Relaxed structures from a DFT study of these cases:
- tricarbonyl(trimethylenemethane)ruthenium adsorbed on a full inhibitor layer of aniline (bound by aniline → C6H6N* + H*; 4.5 per nm²) on bare C54-TiSi2(001)
- the reaction Ru(tmm)(CO)3 → Ru(CO)3* + tmm* (Ru(tmm)(CO)3 = tricarbonyl(trimethylenemethane)ruthenium) at a full inhibitor layer of aniline (bound by aniline → C6H6N* + H*; 4.5 per nm²) on bare C54-TiSi2(001)
- the reaction Ru(tmm)(CO)3 → Ru(tmm)(CO)2* + CO* (Ru(tmm)(CO)3 = tricarbonyl(trimethylenemethane)ruthenium) at a full inhibitor layer of aniline (bound by aniline → C6H6N* + H*; 4.5 per nm²) on bare C54-TiSi2(001)
- the reaction [C6H6N]* + Ru(tmm)(CO)3 → [C6H6N]Ru(tmm)(CO)2* + CO (Ru(tmm)(CO)3 = tricarbonyl(trimethylenemethane)ruthenium) at a full inhibitor layer of aniline (bound by aniline → C6H6N* + H*; 4.5 per nm²) on bare C54-TiSi2(001)
- tricarbonyl(trimethylenemethane)ruthenium adsorbed on a full inhibitor layer of aniline (bound by aniline → C6H6N* + H*; 4.5 per nm²), less one molecule per cell, on bare C54-TiSi2(001)
- the reaction Ru(tmm)(CO)3 → Ru(tmm)(CO)2* + CO* (Ru(tmm)(CO)3 = tricarbonyl(trimethylenemethane)ruthenium) at a full inhibitor layer of aniline (bound by aniline → C6H6N* + H*; 4.5 per nm²), less one molecule per cell, on bare C54-TiSi2(001)
- the reaction [C6H6N]* + Ru(tmm)(CO)3 → [C6H6N]Ru(tmm)(CO)2* + CO (Ru(tmm)(CO)3 = tricarbonyl(trimethylenemethane)ruthenium) at a full inhibitor layer of aniline (bound by aniline → C6H6N* + H*; 4.5 per nm²), less one molecule per cell, on bare C54-TiSi2(001)

They can include metastable forms and reference structures, such as a clean host or a free molecule. Learned potentials proposed many of the starting structures, and made any amorphous part.

A slab (C49H55N7O3RuSi64Ti32), relaxed in r2SCAN+rVV10 with the first 48 atoms held:
211
Lattice="12.5473 0 0 -1.763 12.492 0 0 0 32.5" pbc="T T F"
Si 4.962 0.254 6
Ti 2.242 0.781 6
Si 12.07 1.307 6
Si 9.447 1.816 6
Ti 6.727 2.342 6
Si 4.008 2.869 6
Si 1.384 3.377 6
Ti 11.212 3.904 6
Si 8.493 4.43 6
Si 5.869 4.939 6
Ti 3.15 5.465 6
Si 0.43 5.992 6
Si 10.354 6.5 6
Ti 7.634 7.027 6
Si 4.915 7.553 6
Si 2.292 8.062 6
Ti -0.428 8.588 6
Si 9.4 9.115 6
Si 6.776 9.623 6
Ti 4.057 10.15 6
Si 1.338 10.676 6
Si -1.286 11.184 6
Ti 8.542 11.711 6
Si 5.822 12.238 6
Ti 0 0 8.127
Si 9.828 0.527 8.127
Si 7.204 1.035 8.127
Ti 4.485 1.562 8.127
Si 1.765 2.088 8.127
Si 11.689 2.596 8.127
Ti 8.97 3.123 8.127
Si 6.25 3.65 8.127
Si 3.627 4.158 8.127
Ti 0.907 4.684 8.127
Si 10.735 5.211 8.127
Si 8.112 5.719 8.127
Ti 5.392 6.246 8.127
Si 2.673 6.773 8.127
Si 0.049 7.281 8.127
Ti 9.877 7.808 8.127
Si 7.158 8.334 8.127
Si 4.534 8.842 8.127
Ti 1.815 9.369 8.127
Si -0.905 9.896 8.127
Si 9.019 10.404 8.127
Ti 6.299 10.931 8.127
Si 3.58 11.457 8.127
Si 0.956 11.965 8.127
Ti 3.615 7.826 10.224
Si 3.56 0.509 10.268
Si 0.914 1.075 10.28
Ti 10.747 1.562 10.266
Si 8.046 2.071 10.259
Si 5.387 2.603 10.255
Ti 2.674 3.144 10.328
Si -0.026 3.628 10.309
Si 9.878 4.175 10.271
Ti 7.172 4.683 10.3
Si 4.434 5.223 10.276
Si 1.852 5.751 10.279
Ti -0.855 6.218 10.327
Si 8.979 6.737 10.261
Si 6.303 7.288 10.28
Si 0.914 8.304 10.286
Si 10.81 8.829 10.268
Ti 8.104 9.386 10.324
Si 5.415 9.842 10.294
Si 2.725 10.414 10.262
Ti 0.031 10.928 10.251
Si 9.882 11.439 10.274
Si 7.198 11.982 10.333
Ti 4.508 12.481 10.269
Si 5.769 1.406 12.298
Si 3.199 1.708 12.341
Si 10.33 2.999 12.32
Si 7.71 3.265 12.315
Si 4.036 6.493 12.301
Si 11.137 7.621 12.32
Si 8.478 7.898 12.285
Si 3.109 9.191 12.326
Si 0.559 9.553 12.319
Si 4.828 11.072 12.31
Si -0.354 12.261 12.329
Si 11.128 0.261 12.35
Ti 4.891 3.859 12.445
Si 6.542 5.925 12.419
Si 2.294 4.543 12.471
Si -0.333 4.923 12.507
Si 7.887 10.764 12.462
Ti 8.438 0.793 12.616
Ti 0.443 2.302 12.633
Ti 9.328 5.451 12.576
Ti 1.415 7.066 12.637
Ti 5.771 8.453 12.609
Ti 10.48 10.145 12.575
Ti 2.261 11.687 12.563
H -1.035 11.496 13.528
H 5.558 11.642 13.531
H 11.817 0.962 13.574
H 6.054 4.889 13.621
H 3.357 4.04 13.665
H 7.403 10.424 13.834
H -0.611 5.202 13.969
N 0.77 2.759 14.528
N 8.944 5.505 14.51
H 9.695 8.877 14.534
N 9.994 9.85 14.481
N 2.519 11.628 14.487
N 8.756 0.753 14.57
H 0.251 3.638 14.627
N 1.472 7.112 14.589
N 5.732 8.527 14.57
H 8.362 6.324 14.684
H 3.306 12.256 14.679
H 9.661 0.336 14.786
H 2.464 7.304 14.765
H 6.024 9.485 14.777
H 4.776 6.053 14.911
H 6.581 2.241 15.013
H 10.5 3.376 14.959
H 2.439 0.749 15.143
H 11.378 6.994 15.075
H 0.179 10.513 15.127
H 10.724 12.318 15.276
C 8.003 0.792 15.729
C 9.046 4.787 15.689
C 9.856 10.397 15.74
C 2.22 10.946 15.66
C 6.859 1.599 15.841
C 1.291 2.463 15.774
C 9.91 3.691 15.813
C 5.068 6.551 15.827
C 0.858 6.913 15.812
C 5.564 7.863 15.769
C -0.539 6.855 15.946
C 0.936 10.437 15.899
C 2.154 1.376 15.981
C 10.279 11.701 16.047
H 4.19 11.207 16.481
H 8.957 8.616 16.558
H 0.299 4.127 16.733
H 7.627 6.027 16.735
C 3.188 10.833 16.669
C 8.388 0.03 16.849
C 8.299 5.178 16.815
C 9.305 9.622 16.78
H 7.515 11.904 16.782
C 0.954 3.273 16.878
H 2.713 6.875 16.892
C 6.136 1.64 17.025
C 10.016 3.013 17.016
C 4.937 5.896 17.043
C 1.638 6.783 16.974
C 5.905 8.496 16.981
H 6.281 9.514 16.955
H 10.684 2.163 17.086
H 5.256 2.271 17.088
H 4.542 4.884 17.057
C 0.612 9.918 17.142
C 11.434 6.644 17.191
C 2.633 1.093 17.25
H 10.356 6.594 17.278
H -0.396 9.561 17.323
C 10.205 12.18 17.347
H 3.284 0.241 17.397
H 12.351 0.678 17.565
C 2.86 10.296 17.903
C 7.664 0.084 18.028
C 8.42 4.5 18.015
C 6.53 0.886 18.126
C 1.436 2.979 18.142
C 9.279 3.411 18.126
C 9.221 10.113 18.072
C 5.278 6.531 18.232
C 1.056 6.565 18.208
C 5.763 7.836 18.189
C 1.563 9.86 18.155
C 2.272 1.882 18.339
C -0.328 6.486 18.328
C 9.681 11.394 18.368
H 3.62 10.231 18.674
H 7.842 4.836 18.869
H 8.806 9.484 18.853
H 6.227 11.983 18.876
H 5.955 0.917 19.043
H 1.147 3.613 18.974
H 9.369 2.871 19.061
H 1.691 6.475 19.084
H 6.03 8.345 19.109
H 1.298 9.457 19.125
H 5.164 6.02 19.178
H 2.64 1.636 19.328
H 5.838 3.626 19.309
H -0.794 6.316 19.292
H 9.634 11.774 19.381
H 4.016 3.787 19.493
C 4.971 3.564 19.956
H 7.171 2.594 21.084
C 5.006 2.662 21.064
O 7.614 6.316 21.226
H 2.907 2.951 21.536
C 6.73 5.65 21.516
O 3.053 6.613 21.603
C 6.282 2.545 21.701
C 3.889 5.849 21.762
C 3.887 2.742 21.95
Ru 5.252 4.521 21.965
H 6.361 1.966 22.613
H 3.904 2.17 22.869
C 5.45 4.647 23.865
O 5.565 4.681 25.003

A slab (C49H55N7O3RuSi64Ti32), relaxed in r2SCAN+rVV10 with the first 48 atoms held:
211
Lattice="12.5473 0 0 -1.763 12.492 0 0 0 32.5" pbc="T T F"
Si 4.962 0.254 6
Ti 2.242 0.781 6
Si 12.07 1.307 6
Si 9.447 1.816 6
Ti 6.727 2.342 6
Si 4.008 2.869 6
Si 1.384 3.377 6
Ti 11.212 3.904 6
Si 8.493 4.43 6
Si 5.869 4.939 6
Ti 3.15 5.465 6
Si 0.43 5.992 6
Si 10.354 6.5 6
Ti 7.634 7.027 6
Si 4.915 7.553 6
Si 2.292 8.062 6
Ti -0.428 8.588 6
Si 9.4 9.115 6
Si 6.776 9.623 6
Ti 4.057 10.15 6
Si 1.338 10.676 6
Si -1.286 11.184 6
Ti 8.542 11.711 6
Si 5.822 12.238 6
Ti 0 0 8.127
Si 9.828 0.527 8.127
Si 7.204 1.035 8.127
Ti 4.485 1.562 8.127
Si 1.765 2.088 8.127
Si 11.689 2.596 8.127
Ti 8.97 3.123 8.127
Si 6.25 3.65 8.127
Si 3.627 4.158 8.127
Ti 0.907 4.684 8.127
Si 10.735 5.211 8.127
Si 8.112 5.719 8.127
Ti 5.392 6.246 8.127
Si 2.673 6.773 8.127
Si 0.049 7.281 8.127
Ti 9.877 7.808 8.127
Si 7.158 8.334 8.127
Si 4.534 8.842 8.127
Ti 1.815 9.369 8.127
Si -0.905 9.896 8.127
Si 9.019 10.404 8.127
Ti 6.299 10.931 8.127
Si 3.58 11.457 8.127
Si 0.956 11.965 8.127
Ti 3.612 7.818 10.244
Si 3.563 0.502 10.267
Si 0.914 1.077 10.278
Ti 10.751 1.568 10.278
Si 8.056 2.073 10.263
Si 5.395 2.59 10.254
Ti 2.684 3.133 10.321
Si -0.014 3.621 10.284
Si 9.881 4.177 10.275
Ti 7.171 4.685 10.296
Si 4.428 5.221 10.272
Si 1.838 5.744 10.283
Ti -0.864 6.234 10.278
Si 8.973 6.743 10.26
Si 6.3 7.289 10.283
Si 0.915 8.292 10.288
Si 10.806 8.834 10.27
Ti 8.103 9.387 10.326
Si 5.415 9.843 10.301
Si 2.725 10.415 10.26
Ti 0.034 10.922 10.265
Si 9.88 11.442 10.275
Si 7.205 11.984 10.337
Ti 4.514 12.48 10.269
Si 5.767 1.387 12.301
Si 3.206 1.702 12.338
Si 10.265 2.985 12.346
Si 7.688 3.271 12.314
Si 4.037 6.47 12.312
Si 11.123 7.605 12.312
Si 8.478 7.902 12.291
Si 3.091 9.206 12.331
Si 0.558 9.521 12.335
Si 4.82 11.079 12.318
Si -0.369 12.274 12.333
Si 11.147 0.266 12.368
Ti 4.939 3.858 12.44
Si -0.459 4.925 12.373
Si 6.555 5.935 12.421
Si 2.393 4.507 12.466
Si 7.891 10.764 12.468
Ti 8.445 0.799 12.628
Ti 0.449 2.342 12.625
Ti 9.347 5.452 12.573
Ti 5.758 8.445 12.614
Ti 10.483 10.151 12.581
Ti 2.25 11.679 12.568
Ti 1.31 6.969 12.683
H -1.029 11.504 13.54
H 5.542 11.631 13.548
H 11.824 0.991 13.589
H 6.087 4.889 13.626
H 3.425 3.997 13.676
H -0.007 5.66 13.663
H 7.387 10.404 13.829
N 0.793 2.865 14.509
N 9.009 5.499 14.512
H 9.718 8.862 14.541
N 10.004 9.838 14.487
N 2.498 11.634 14.495
N 8.748 0.748 14.582
H 0.314 3.762 14.612
N 1.565 7.157 14.625
N 5.664 8.526 14.572
H 8.452 6.337 14.68
H 3.28 12.267 14.688
H 9.653 0.331 14.795
H 2.53 7.441 14.799
H 5.897 9.499 14.785
H 4.779 6.025 14.907
H 6.575 2.237 15.031
H 10.541 3.361 15.01
H 2.411 0.802 15.109
H 11.47 6.868 15.109
H 0.161 10.509 15.133
H 10.71 12.313 15.277
C 7.997 0.784 15.742
C 9.082 4.788 15.699
C 9.862 10.384 15.747
C 2.197 10.959 15.673
C 1.299 2.538 15.755
C 9.932 3.684 15.847
C 5.074 6.521 15.823
C 0.953 6.936 15.85
C 5.532 7.847 15.77
C 6.856 1.596 15.859
C 0.914 10.447 15.91
C 2.136 1.427 15.951
C -0.437 6.785 15.98
C 10.271 11.694 16.05
H 4.16 11.238 16.502
H 8.989 8.594 16.574
H 0.341 4.209 16.732
H 7.66 6.052 16.71
C 3.159 10.863 16.689
C 8.321 5.196 16.808
C 9.321 9.606 16.791
H 7.505 11.887 16.787
C 8.383 0.019 16.859
C 0.979 3.341 16.868
H 2.8 7.042 16.941
C 6.139 1.638 17.046
H 4.599 4.834 17.045
C 4.97 5.854 17.034
C 1.733 6.878 17.017
C 5.868 8.48 16.983
H 6.217 9.508 16.961
H 10.671 2.161 17.146
H 5.261 2.272 17.114
C 10.01 3.015 17.057
C 2.604 1.119 17.219
C 11.542 6.561 17.227
C 0.583 9.945 17.158
H 10.469 6.446 17.309
H -0.423 9.584 17.337
C 10.196 12.175 17.348
H 3.235 0.251 17.359
H 12.334 0.678 17.562
C 2.823 10.348 17.93
C 7.663 0.074 18.041
C 8.413 4.527 18.016
C 6.535 0.883 18.145
C 1.448 3.019 18.13
C 9.236 10.1 18.081
C 9.257 3.429 18.151
C 5.305 6.49 18.225
C 5.753 7.808 18.188
C 1.526 9.912 18.181
C 2.26 1.904 18.316
C 1.16 6.636 18.252
C -0.216 6.471 18.37
C 9.681 11.388 18.373
H 3.578 10.299 18.707
H 7.824 4.876 18.857
H 8.832 9.469 18.865
H 6.225 11.969 18.887
H 1.169 3.65 18.968
H 5.963 0.914 19.064
H 9.327 2.897 19.092
H 1.796 6.598 19.131
H 6.014 8.318 19.109
H 5.211 5.971 19.169
H 1.255 9.525 19.155
H 2.622 1.638 19.303
H 5.862 3.581 19.346
H -0.675 6.29 19.334
H 9.633 11.771 19.385
H 4.038 3.759 19.487
C 4.979 3.529 19.973
C 4.981 2.632 21.085
H 7.145 2.543 21.157
O 7.613 6.266 21.273
H 2.876 2.943 21.507
C 6.719 5.607 21.552
O 3.054 6.607 21.584
C 6.24 2.505 21.751
C 3.88 5.833 21.752
C 3.843 2.727 21.945
Ru 5.224 4.492 21.982
H 6.292 1.931 22.668
H 3.834 2.159 22.867
C 5.38 4.63 23.886
O 5.468 4.673 25.026

A slab (C43H48N6O3RuSi64Ti32), relaxed in r2SCAN+rVV10 with the first 48 atoms held:
197
Lattice="12.5473 0 0 -1.763 12.492 0 0 0 30" pbc="T T F"
Si 4.962 0.254 6
Ti 2.242 0.781 6
Si 12.07 1.307 6
Si 9.447 1.816 6
Ti 6.727 2.342 6
Si 4.008 2.869 6
Si 1.384 3.377 6
Ti 11.212 3.904 6
Si 8.493 4.43 6
Si 5.869 4.939 6
Ti 3.15 5.465 6
Si 0.43 5.992 6
Si 10.354 6.5 6
Ti 7.634 7.027 6
Si 4.915 7.553 6
Si 2.292 8.062 6
Ti -0.428 8.588 6
Si 9.4 9.115 6
Si 6.776 9.623 6
Ti 4.057 10.15 6
Si 1.338 10.676 6
Si -1.286 11.184 6
Ti 8.542 11.711 6
Si 5.822 12.238 6
Ti 0 0 8.127
Si 9.828 0.527 8.127
Si 7.204 1.035 8.127
Ti 4.485 1.562 8.127
Si 1.765 2.088 8.127
Si 11.689 2.596 8.127
Ti 8.97 3.123 8.127
Si 6.25 3.65 8.127
Si 3.627 4.158 8.127
Ti 0.907 4.684 8.127
Si 10.735 5.211 8.127
Si 8.112 5.719 8.127
Ti 5.392 6.246 8.127
Si 2.673 6.773 8.127
Si 0.049 7.281 8.127
Ti 9.877 7.808 8.127
Si 7.158 8.334 8.127
Si 4.534 8.842 8.127
Ti 1.815 9.369 8.127
Si -0.905 9.896 8.127
Si 9.019 10.404 8.127
Ti 6.299 10.931 8.127
Si 3.58 11.457 8.127
Si 0.956 11.965 8.127
Si 5.393 2.605 10.242
Ti 3.599 7.815 10.217
Si 3.569 0.489 10.282
Si 0.937 1.041 10.311
Ti 10.76 1.574 10.255
Si 8.071 2.058 10.269
Ti 2.694 3.13 10.328
Si -0.006 3.607 10.285
Si 9.886 4.17 10.278
Ti 7.169 4.689 10.305
Si 4.424 5.246 10.291
Si 1.841 5.748 10.279
Ti -0.867 6.235 10.305
Si 8.943 6.747 10.267
Si 6.306 7.31 10.285
Si 0.908 8.301 10.295
Si 10.809 8.828 10.261
Ti 8.104 9.379 10.32
Si 5.404 9.834 10.268
Si 2.737 10.413 10.284
Ti 0.034 10.915 10.265
Si 9.866 11.472 10.285
Si 7.229 11.984 10.285
Ti 4.537 12.462 10.319
Si 11.094 0.291 12.349
Si 5.774 1.447 12.299
Si 10.256 2.946 12.347
Si 7.691 3.257 12.319
Si 4.045 6.552 12.332
Si 11.13 7.645 12.341
Si 8.558 7.939 12.32
Si 3.169 9.182 12.33
Si 5.12 10.99 12.343
Si 3.221 1.701 12.356
Ti 4.942 3.878 12.433
Si -0.442 4.902 12.386
Si 6.57 5.954 12.429
Si 0.565 9.555 12.351
Ti 10.334 10.126 12.425
Si -0.365 12.172 12.397
Si 2.402 4.531 12.456
Si 7.756 10.724 12.467
Ti 8.481 0.751 12.609
Ti 0.466 2.315 12.635
Ti 9.35 5.43 12.565
Ti 5.832 8.516 12.637
Ti 2.322 11.683 12.591
Ti 1.313 6.979 12.685
H -1.206 11.387 13.538
H 11.874 0.94 13.55
H 6.089 4.913 13.627
H 3.434 4.035 13.667
H -0.006 5.626 13.684
H 8.756 10.242 13.696
N 0.795 2.809 14.514
N 9.073 5.449 14.5
N 2.621 11.668 14.51
N 8.552 0.615 14.581
H 0.313 3.705 14.611
N 1.549 7.164 14.63
N 5.918 8.6 14.608
H 8.535 6.298 14.678
H 3.417 12.282 14.7
H 9.389 0.071 14.792
H 2.505 7.479 14.799
H 6.248 9.538 14.836
H 6.459 2.236 14.932
H 4.827 6.17 14.89
H 10.645 3.34 15.001
H 11.463 6.832 15.14
H 0.279 10.553 15.117
H 2.351 0.708 15.151
C 9.152 4.733 15.684
C 2.312 10.983 15.675
C 7.858 0.822 15.756
C 6.745 1.679 15.816
C 1.324 2.506 15.758
C 10.024 3.647 15.834
C 5.171 6.616 15.815
C 5.742 7.899 15.787
C 0.956 6.905 15.854
C 1.031 10.454 15.891
C 2.131 1.378 15.974
C -0.431 6.739 16
H 4.264 11.264 16.53
O 10.226 12.03 16.5
H 0.419 4.225 16.694
H 7.691 5.962 16.679
C 3.269 10.866 16.695
C 1.052 3.358 16.845
C 8.37 5.122 16.785
C 8.248 0.175 16.945
H 2.817 7 16.92
H 7.365 12.028 16.929
C 6.043 1.852 16.998
H 5.181 2.509 17.01
C 10.117 2.985 17.048
H 4.563 4.943 16.995
C 5.02 5.927 17.009
C 1.753 6.828 17.009
C 6.132 8.463 17.017
H 6.548 9.467 17.016
H 10.812 2.159 17.146
C 0.71 9.88 17.109
C 2.652 1.126 17.234
C 11.568 6.482 17.25
H 10.498 6.352 17.343
H -0.286 9.483 17.266
H 3.277 0.256 17.389
C 10.27 11.862 17.632
C 2.939 10.285 17.908
C 8.463 4.449 17.99
C 7.544 0.361 18.123
C 1.574 3.094 18.099
C 9.341 3.38 18.133
C 1.654 9.803 18.127
C 6.429 1.192 18.16
C 5.418 6.494 18.215
C 1.2 6.555 18.246
C 5.974 7.772 18.207
C 2.385 1.982 18.301
H 9.919 8.889 18.328
C -0.173 6.375 18.379
H 7.845 10.19 18.639
H 3.691 10.216 18.686
H 7.843 4.764 18.822
H 1.345 3.765 18.918
H 6.107 12.344 19.022
H 5.87 1.324 19.078
H 9.415 2.856 19.077
H 5.292 5.953 19.144
H 1.85 6.494 19.112
H 6.287 8.235 19.136
H 1.392 9.354 19.077
H 2.803 1.778 19.279
H -0.616 6.155 19.344
C 10.25 9.238 19.299
Ru 10.247 11.478 19.51
C 8.226 10.515 19.599
H 11.141 8.762 19.69
C -0.448 11.723 19.923
C 11.514 0.731 20.104
C 9.285 9.769 20.206
H 7.524 11.028 20.244
O 0.624 11.852 20.298
O 11.211 1.761 20.503
C 9.817 10.353 21.398
H 10.694 9.907 21.85
H 9.143 10.867 22.072

A slab (C43H48N6O3RuSi64Ti32), relaxed in r2SCAN+rVV10 with the first 48 atoms held:
197
Lattice="12.5473 0 0 -1.763 12.492 0 0 0 30" pbc="T T F"
Si 4.962 0.254 6
Ti 2.242 0.781 6
Si 12.07 1.307 6
Si 9.447 1.816 6
Ti 6.727 2.342 6
Si 4.008 2.869 6
Si 1.384 3.377 6
Ti 11.212 3.904 6
Si 8.493 4.43 6
Si 5.869 4.939 6
Ti 3.15 5.465 6
Si 0.43 5.992 6
Si 10.354 6.5 6
Ti 7.634 7.027 6
Si 4.915 7.553 6
Si 2.292 8.062 6
Ti -0.428 8.588 6
Si 9.4 9.115 6
Si 6.776 9.623 6
Ti 4.057 10.15 6
Si 1.338 10.676 6
Si -1.286 11.184 6
Ti 8.542 11.711 6
Si 5.822 12.238 6
Ti 0 0 8.127
Si 9.828 0.527 8.127
Si 7.204 1.035 8.127
Ti 4.485 1.562 8.127
Si 1.765 2.088 8.127
Si 11.689 2.596 8.127
Ti 8.97 3.123 8.127
Si 6.25 3.65 8.127
Si 3.627 4.158 8.127
Ti 0.907 4.684 8.127
Si 10.735 5.211 8.127
Si 8.112 5.719 8.127
Ti 5.392 6.246 8.127
Si 2.673 6.773 8.127
Si 0.049 7.281 8.127
Ti 9.877 7.808 8.127
Si 7.158 8.334 8.127
Si 4.534 8.842 8.127
Ti 1.815 9.369 8.127
Si -0.905 9.896 8.127
Si 9.019 10.404 8.127
Ti 6.299 10.931 8.127
Si 3.58 11.457 8.127
Si 0.956 11.965 8.127
Si 3.566 0.484 10.277
Si 0.927 1.041 10.307
Ti 10.758 1.573 10.253
Si 8.07 2.066 10.27
Si 5.39 2.607 10.25
Ti 2.689 3.116 10.309
Si -0.007 3.61 10.273
Si 9.888 4.18 10.284
Ti 7.174 4.687 10.307
Si 4.439 5.221 10.256
Si 1.841 5.729 10.283
Ti -0.858 6.226 10.326
Si 8.953 6.742 10.284
Si 6.314 7.293 10.295
Ti 3.602 7.817 10.256
Si 0.914 8.303 10.297
Si 10.806 8.827 10.258
Ti 8.104 9.376 10.318
Si 5.405 9.838 10.272
Si 2.721 10.443 10.269
Ti 0.026 10.917 10.261
Si 9.858 11.475 10.284
Si 7.234 11.981 10.284
Ti 4.533 12.478 10.309
Si 5.789 1.459 12.31
Si 3.196 1.704 12.338
Si 10.281 2.955 12.342
Si 7.704 3.27 12.325
Si 4.083 6.448 12.289
Si 11.143 7.658 12.341
Si 8.563 7.955 12.342
Si 3.132 9.25 12.311
Si 5.091 11.037 12.316
Si 11.073 0.287 12.352
Ti 4.919 3.889 12.439
Si 2.357 4.48 12.422
Si -0.323 4.878 12.423
Si 0.545 9.555 12.355
Ti 10.338 10.131 12.418
Si -0.346 12.177 12.385
Si 6.59 5.929 12.471
Si 7.746 10.692 12.473
Ti 8.464 0.749 12.595
Ti 0.451 2.324 12.612
Ti 9.399 5.436 12.596
Ti 5.828 8.525 12.613
Ti 2.313 11.706 12.62
Ti 1.345 6.971 12.658
H 11.858 0.955 13.53
H -1.184 11.377 13.514
H 3.38 4.005 13.656
H 6.108 4.874 13.663
H 0.043 5.77 13.663
H 8.776 10.238 13.678
N 0.846 2.596 14.531
N 8.337 0.544 14.558
N 9.405 5.488 14.55
N 1.853 7.056 14.563
H 2.804 7.421 14.625
N 5.609 8.723 14.561
H 5.305 9.697 14.611
N 2.468 11.878 14.557
H 4.655 0.307 14.684
H 1.038 3.585 14.686
H 7.063 12.159 14.743
H 9.01 6.408 14.758
H 10.73 3.179 14.943
H 6.905 2.772 14.955
H 0.279 0.024 15.104
H 1.247 9.555 15.136
H 6.459 6.318 15.392
H -0.634 6.557 15.473
C 0.993 1.953 15.748
C 9.572 4.809 15.749
C 7.814 0.99 15.756
C 7.059 2.171 15.843
C 10.263 3.592 15.829
C 1.497 6.602 15.825
C 5.561 8.224 15.847
C 2.255 11.338 15.814
C 0.667 0.601 15.932
C 1.607 10.107 15.997
C 0.159 6.384 16.192
C 6.041 6.947 16.171
H 3.529 6.563 16.529
O 8.388 9.366 16.63
H 4.62 9.999 16.642
H 1.721 3.726 16.731
H 4.96 0.499 16.818
C 2.492 6.4 16.798
C 8.017 0.25 16.937
C 1.474 2.676 16.855
C 9.037 5.346 16.933
H 8.529 6.304 16.892
C 5.021 9.017 16.879
H 6.834 11.824 16.887
C 2.706 12.033 16.948
C 10.383 2.927 17.04
H 10.931 1.992 17.08
C 6.527 2.58 17.055
H 5.93 3.485 17.087
C 0.819 0 17.172
C 1.437 9.594 17.274
H -1.196 11.444 17.287
H 0.945 8.639 17.4
C -0.156 5.995 17.486
C 5.998 6.499 17.485
H 6.39 5.517 17.72
H 11.356 5.826 17.746
C 8.546 9.577 17.745
C 7.494 0.675 18.146
C 1.618 2.07 18.09
C 9.138 4.661 18.133
C 2.165 6.022 18.089
C 6.743 1.844 18.217
C 9.812 3.447 18.197
C 4.981 8.557 18.181
C 2.539 11.507 18.217
C 1.292 0.727 18.259
C 0.835 5.82 18.447
C 1.905 10.281 18.39
C 5.479 7.296 18.499
H -1.139 8.933 18.457
H 2.958 5.889 18.816
H 1.984 2.655 18.926
H 4.55 9.187 18.948
H 7.671 0.084 19.038
H 8.69 5.083 19.026
H 9.896 2.909 19.132
H 2.906 12.064 19.072
H 1.411 0.253 19.225
H 6.326 2.175 19.161
H 9.842 7.206 19.194
C 11.161 9.507 19.342
H 1.78 9.857 19.38
O 10.77 0.461 19.521
H 0.571 5.521 19.454
H 5.454 6.938 19.521
H -0.761 10.369 19.536
C 8.994 11.809 19.509
Ru 8.968 9.897 19.585
C 9.621 7.806 20.069
C 10.539 8.835 20.44
C 7.233 9.781 20.373
H 9.027 7.33 20.839
O 6.233 9.704 20.929
C 10.103 9.687 21.503
H 10.702 10.555 21.753
H 9.527 9.257 22.313
